Relaxed structures from a DFT study of Si2 adsorbed on Si-terminated tetragonal WSi2(112)

They can include metastable forms and reference structures, such as a clean host or a free molecule. Learned potentials proposed many of the starting structures, and made any amorphous part.

A slab (Si62W24), relaxed in rev-vdW-DF2 with the first 48 atoms held:
86
Lattice="12.8777 0 0 -3.2607 9.6582 0 0 0 22.5" pbc="T T F"
Si 3.079 3.092 6
Si 9.518 3.092 6
Si -0.154 6.311 6
Si 6.285 6.311 6
Si 3.051 9.531 6
Si 9.49 9.531 6
Si 5.51 2.3 6.67
Si 11.949 2.3 6.67
Si 2.276 5.519 6.67
Si 8.715 5.519 6.67
Si -0.957 8.739 6.67
Si 5.482 8.739 6.67
W 1.479 1.485 7.322
W 7.918 1.485 7.322
W 4.685 4.705 7.322
W 11.124 4.705 7.322
W 1.451 7.924 7.322
W 7.89 7.924 7.322
Si 3.887 0.671 7.973
Si 10.326 0.671 7.973
Si 0.654 3.89 7.973
Si 7.093 3.89 7.973
Si 3.86 7.109 7.973
Si 10.299 7.109 7.973
Si 3.085 3.098 8.643
Si 9.524 3.098 8.643
Si -0.148 6.317 8.643
Si 6.29 6.317 8.643
Si 3.057 9.537 8.643
Si 9.496 9.537 8.643
W 5.493 2.283 9.294
W 11.932 2.283 9.294
W 2.26 5.503 9.294
W 8.699 5.503 9.294
W -0.973 8.722 9.294
W 5.465 8.722 9.294
Si 1.462 1.468 9.946
Si 7.901 1.468 9.946
Si 4.668 4.688 9.946
Si 11.107 4.688 9.946
Si 1.435 7.907 9.946
Si 7.874 7.907 9.946
Si 3.893 0.676 10.616
Si 10.332 0.676 10.616
Si 0.66 3.896 10.616
Si 7.099 3.896 10.616
Si 3.866 7.115 10.616
Si 10.304 7.115 10.616
W 3.077 3.093 11.29
W 9.521 3.083 11.291
W -0.154 6.304 11.271
W 6.285 6.32 11.301
W 3.044 9.528 11.264
W 9.486 9.532 11.272
Si 5.509 2.297 11.916
Si 11.931 2.295 11.885
Si 2.277 5.506 11.881
Si 8.694 5.517 11.941
Si -0.961 8.74 11.87
Si 5.488 8.729 11.879
Si 1.453 1.452 12.747
Si 7.877 1.471 12.672
Si 11.127 4.69 12.671
Si 1.414 7.905 12.741
Si 4.656 4.679 12.762
Si 7.875 7.902 12.777
W 3.911 0.691 13.178
W 10.357 0.704 13.186
W 0.671 3.925 13.194
W 7.13 3.908 13.164
W 10.35 7.146 13.162
W 3.872 7.155 13.174
Si 3.02 3.097 13.905
Si -0.203 6.296 13.883
Si 9.478 9.481 13.884
Si 2.992 9.559 13.883
Si 9.434 3.027 14.009
Si 6.147 6.316 13.953
Si 12.115 2.227 14.384
Si 2.178 5.748 14.383
Si -0.905 8.793 14.366
Si 5.344 8.987 14.37
Si 5.321 2.491 14.499
Si 9.083 5.395 14.489
Si 7.322 2.797 15.681
Si 7.118 5.19 15.742

A slab (Si62W24), relaxed in rev-vdW-DF2 with the first 48 atoms held:
86
Lattice="12.8777 0 0 -3.2607 9.6582 0 0 0 22.5" pbc="T T F"
Si 3.079 3.092 6
Si 9.518 3.092 6
Si -0.154 6.311 6
Si 6.285 6.311 6
Si 3.051 9.531 6
Si 9.49 9.531 6
Si 5.51 2.3 6.67
Si 11.949 2.3 6.67
Si 2.276 5.519 6.67
Si 8.715 5.519 6.67
Si -0.957 8.739 6.67
Si 5.482 8.739 6.67
W 1.479 1.485 7.322
W 7.918 1.485 7.322
W 4.685 4.705 7.322
W 11.124 4.705 7.322
W 1.451 7.924 7.322
W 7.89 7.924 7.322
Si 3.887 0.671 7.973
Si 10.326 0.671 7.973
Si 0.654 3.89 7.973
Si 7.093 3.89 7.973
Si 3.86 7.109 7.973
Si 10.299 7.109 7.973
Si 3.085 3.098 8.643
Si 9.524 3.098 8.643
Si -0.148 6.317 8.643
Si 6.29 6.317 8.643
Si 3.057 9.537 8.643
Si 9.496 9.537 8.643
W 5.493 2.283 9.294
W 11.932 2.283 9.294
W 2.26 5.503 9.294
W 8.699 5.503 9.294
W -0.973 8.722 9.294
W 5.465 8.722 9.294
Si 1.462 1.468 9.946
Si 7.901 1.468 9.946
Si 4.668 4.688 9.946
Si 11.107 4.688 9.946
Si 1.435 7.907 9.946
Si 7.874 7.907 9.946
Si 3.893 0.676 10.616
Si 10.332 0.676 10.616
Si 0.66 3.896 10.616
Si 7.099 3.896 10.616
Si 3.866 7.115 10.616
Si 10.304 7.115 10.616
W 3.073 3.097 11.29
W 9.519 3.091 11.326
W -0.154 6.31 11.284
W 6.277 6.305 11.282
W 3.063 9.538 11.297
W 9.485 9.523 11.27
Si 5.504 2.28 11.919
Si 11.944 2.298 11.887
Si 2.273 5.508 11.889
Si 8.714 5.486 11.929
Si -0.964 8.732 11.879
Si 5.465 8.734 11.888
Si 7.868 7.905 12.639
Si 1.448 1.435 12.691
Si 7.924 1.473 12.686
Si 4.662 4.7 12.691
Si 11.123 4.722 12.735
Si 1.415 7.907 12.724
W 3.896 0.694 13.169
W 10.379 0.658 13.177
W 0.669 3.927 13.179
W 7.13 3.903 13.215
W 3.914 7.153 13.209
W 10.326 7.156 13.175
Si 9.706 2.978 13.916
Si 2.908 3.057 13.896
Si -0.195 6.316 13.903
Si 6.241 6.254 13.905
Si 2.963 9.513 13.914
Si 9.484 9.479 13.886
Si -0.644 2.141 14.422
Si 5.113 2.704 14.449
Si 2.171 5.755 14.402
Si 5.648 8.695 14.403
Si -0.906 8.799 14.398
Si 8.549 5.923 14.471
Si 7.139 1.984 15.241
Si 8.524 3.883 15.676

A slab (Si62W24), relaxed in rev-vdW-DF2 with the first 48 atoms held:
86
Lattice="12.8777 0 0 -3.2607 9.6582 0 0 0 22.5" pbc="T T F"
Si 3.079 3.092 6
Si 9.518 3.092 6
Si -0.154 6.311 6
Si 6.285 6.311 6
Si 3.051 9.531 6
Si 9.49 9.531 6
Si 5.51 2.3 6.67
Si 11.949 2.3 6.67
Si 2.276 5.519 6.67
Si 8.715 5.519 6.67
Si -0.957 8.739 6.67
Si 5.482 8.739 6.67
W 1.479 1.485 7.322
W 7.918 1.485 7.322
W 4.685 4.705 7.322
W 11.124 4.705 7.322
W 1.451 7.924 7.322
W 7.89 7.924 7.322
Si 3.887 0.671 7.973
Si 10.326 0.671 7.973
Si 0.654 3.89 7.973
Si 7.093 3.89 7.973
Si 3.86 7.109 7.973
Si 10.299 7.109 7.973
Si 3.085 3.098 8.643
Si 9.524 3.098 8.643
Si -0.148 6.317 8.643
Si 6.29 6.317 8.643
Si 3.057 9.537 8.643
Si 9.496 9.537 8.643
W 5.493 2.283 9.294
W 11.932 2.283 9.294
W 2.26 5.503 9.294
W 8.699 5.503 9.294
W -0.973 8.722 9.294
W 5.465 8.722 9.294
Si 1.462 1.468 9.946
Si 7.901 1.468 9.946
Si 4.668 4.688 9.946
Si 11.107 4.688 9.946
Si 1.435 7.907 9.946
Si 7.874 7.907 9.946
Si 3.893 0.676 10.616
Si 10.332 0.676 10.616
Si 0.66 3.896 10.616
Si 7.099 3.896 10.616
Si 3.866 7.115 10.616
Si 10.304 7.115 10.616
W 3.075 3.091 11.26
W 9.517 3.088 11.277
W -0.151 6.31 11.292
W 6.284 6.306 11.299
W 3.053 9.539 11.296
W 9.481 9.528 11.282
Si 5.494 2.293 11.922
Si 11.938 2.297 11.88
Si 2.266 5.514 11.917
Si 8.708 5.512 11.893
Si -0.953 8.726 11.884
Si 5.467 8.738 11.913
Si 4.648 4.697 12.517
Si 1.433 1.443 12.736
Si 7.909 1.483 12.741
Si 11.101 4.672 12.75
Si 7.909 7.933 12.71
Si 1.422 7.891 12.763
W 3.91 0.69 13.181
W 10.352 0.721 13.196
W 0.698 3.91 13.19
W 7.084 3.944 13.199
W 3.904 7.12 13.183
W 10.334 7.144 13.192
Si 3.036 3.029 13.865
Si 9.495 3.075 13.899
Si -0.211 6.31 13.908
Si 6.334 6.336 13.904
Si 3.056 9.454 13.896
Si 9.455 9.527 13.91
Si 12.01 2.375 14.392
Si 8.884 5.482 14.413
Si -1.02 8.944 14.399
Si 5.761 2.088 14.527
Si 2.084 5.77 14.525
Si 5.684 8.648 14.466
Si 4.906 4.397 14.938
Si 3.927 6.438 15.904

A slab (Si62W24), relaxed in rev-vdW-DF2 with the first 48 atoms held:
86
Lattice="12.8777 0 0 -3.2607 9.6582 0 0 0 22.5" pbc="T T F"
Si 3.079 3.092 6
Si 9.518 3.092 6
Si -0.154 6.311 6
Si 6.285 6.311 6
Si 3.051 9.531 6
Si 9.49 9.531 6
Si 5.51 2.3 6.67
Si 11.949 2.3 6.67
Si 2.276 5.519 6.67
Si 8.715 5.519 6.67
Si -0.957 8.739 6.67
Si 5.482 8.739 6.67
W 1.479 1.485 7.322
W 7.918 1.485 7.322
W 4.685 4.705 7.322
W 11.124 4.705 7.322
W 1.451 7.924 7.322
W 7.89 7.924 7.322
Si 3.887 0.671 7.973
Si 10.326 0.671 7.973
Si 0.654 3.89 7.973
Si 7.093 3.89 7.973
Si 3.86 7.109 7.973
Si 10.299 7.109 7.973
Si 3.085 3.098 8.643
Si 9.524 3.098 8.643
Si -0.148 6.317 8.643
Si 6.29 6.317 8.643
Si 3.057 9.537 8.643
Si 9.496 9.537 8.643
W 5.493 2.283 9.294
W 11.932 2.283 9.294
W 2.26 5.503 9.294
W 8.699 5.503 9.294
W -0.973 8.722 9.294
W 5.465 8.722 9.294
Si 1.462 1.468 9.946
Si 7.901 1.468 9.946
Si 4.668 4.688 9.946
Si 11.107 4.688 9.946
Si 1.435 7.907 9.946
Si 7.874 7.907 9.946
Si 3.893 0.676 10.616
Si 10.332 0.676 10.616
Si 0.66 3.896 10.616
Si 7.099 3.896 10.616
Si 3.866 7.115 10.616
Si 10.304 7.115 10.616
W 3.091 3.1 11.297
W 9.512 3.084 11.27
W -0.16 6.317 11.289
W 6.286 6.311 11.326
W 3.043 9.524 11.282
W 9.491 9.529 11.283
Si 5.492 2.295 11.889
Si 11.942 2.293 11.879
Si 2.27 5.499 11.919
Si 8.71 5.517 11.888
Si -0.961 8.727 11.889
Si 5.481 8.706 11.93
Si 7.896 1.467 12.639
Si 1.442 1.468 12.724
Si 4.691 4.693 12.685
Si 11.092 4.654 12.691
Si 1.428 7.92 12.69
Si 7.89 7.94 12.736
W 3.941 0.715 13.209
W 10.354 0.717 13.176
W 0.662 3.913 13.169
W 7.145 3.877 13.177
W 3.897 7.123 13.216
W 10.313 7.145 13.179
Si 9.511 3.041 13.885
Si 2.99 3.075 13.914
Si 6.472 6.196 13.916
Si -0.325 6.273 13.896
Si 3.007 9.474 13.905
Si 9.45 9.535 13.902
Si 5.673 2.257 14.405
Si 12.002 2.358 14.399
Si 9 5.359 14.424
Si -1.062 8.974 14.404
Si 1.88 5.928 14.451
Si 5.315 9.145 14.473
Si 3.907 5.204 15.237
Si 5.291 7.104 15.675
